Relaxed point defects in Sr2NiO4 (I4/mmm)

Each is one defect in a periodic cell, named by the atoms that it adds and removes. Nearby atoms may have rearranged, and its site needn't be the most stable one. Unless it was free, the lattice is the bulk crystal's, which may come from another functional.

One O vacancy (Ni9O35Sr18, net moment 2 μB), relaxed in r2SCAN+U:
62
Lattice="-5.7444 -5.7444 -6.1533 -5.7444 5.7444 -6.1533 5.7444 5.7444 -6.1533" pbc="T T T"
O -3.824 3.835 -14.238
O -3.808 7.659 -14.218
Sr -9.478 1.915 -14.114
Sr -2.011 1.915 -14.114
Sr -5.744 1.915 -14.041
Sr -1.916 5.727 -14.041
Ni -7.669 0.004 -12.307
Ni -3.82 0.004 -12.307
O -9.627 0.155 -12.307
O -1.861 0.155 -12.307
O -7.601 1.915 -12.307
O -3.887 1.915 -12.307
O -1.861 3.675 -12.307
Ni -3.82 3.826 -12.307
O -5.744 3.869 -12.307
O -3.786 5.742 -12.307
Ni -3.818 7.659 -12.307
O -1.903 7.659 -12.307
Sr -5.744 1.915 -10.572
Sr -1.916 5.727 -10.573
Sr -9.478 1.915 -10.5
Sr -2.011 1.915 -10.5
O -7.665 -0.006 -10.376
O -3.824 -0.006 -10.376
O 0 0.115 -10.424
O 0 3.715 -10.424
O -3.824 3.835 -10.376
O -3.808 7.659 -10.395
O 0 7.659 -10.387
O -1.92 -1.909 -8.084
O -5.744 1.915 -8.073
O -1.937 1.915 -8.065
O -1.92 5.739 -8.084
O 1.92 5.739 -8.084
O -5.744 -2.03 -8.036
Sr -3.828 -0.017 -7.887
Sr 0 0.011 -7.882
Sr -3.828 3.847 -7.887
Sr 0 3.819 -7.882
Sr 3.828 3.847 -7.887
O -3.883 -2.07 -6.153
Ni -5.744 -1.857 -6.153
Ni -1.924 -1.919 -6.153
O -5.744 0.001 -6.153
O -1.959 -0.003 -6.153
Ni -5.744 1.915 -6.153
O -3.841 1.915 -6.153
Ni -1.926 1.915 -6.153
O 0 1.915 -6.153
O -5.744 3.829 -6.153
O -1.959 3.832 -6.153
O 1.959 3.832 -6.153
Ni -5.744 5.687 -6.153
O 0 5.705 -6.153
Sr -3.828 -0.017 -4.419
Sr 0 0.011 -4.425
Sr -3.828 3.847 -4.419
Sr 0 3.819 -4.425
Sr 3.828 3.847 -4.419
O -1.92 -1.909 -4.222
O -1.937 1.915 -4.242
O 0 0.115 -1.882
